Relaxed structures: AuSn2 with Cu on 3 of 8 Au sites

The cell and atoms relaxed within their starting symmetry. The learned potential PET-MAD chose the sites of any additives.

The crystal (Au5Cu3Sn16), relaxed in r2SCAN:
24
Lattice="6.8456 0.0057 0.0003 0.0057 7.0206 0.0204 0.0004 0.0344 11.7639" pbc="T T T"
Sn 4.459 1.903 1.155
Sn 5.742 5.322 1.159
Au 0.121 0.805 1.446
Cu 3.335 4.291 1.467
Sn 0.919 3.408 2.107
Sn 2.648 6.812 2.071
Sn 4.328 3.291 3.894
Sn 5.962 6.782 3.951
Cu 3.521 0.739 4.5
Cu 6.769 4.243 4.527
Sn 1.112 1.809 4.73
Sn 2.331 5.339 4.724
Sn 4.426 1.778 6.767
Sn 5.851 5.281 6.807
Au 0.115 2.77 7.154
Au 3.325 6.289 7.18
Sn 0.835 0.207 7.928
Sn 2.598 3.729 7.929
Sn 4.221 0.188 9.696
Sn 5.981 3.707 9.674
Au 3.506 2.77 10.435
Au 6.724 6.245 10.441
Sn 0.987 1.755 10.751
Sn 2.404 5.267 10.921
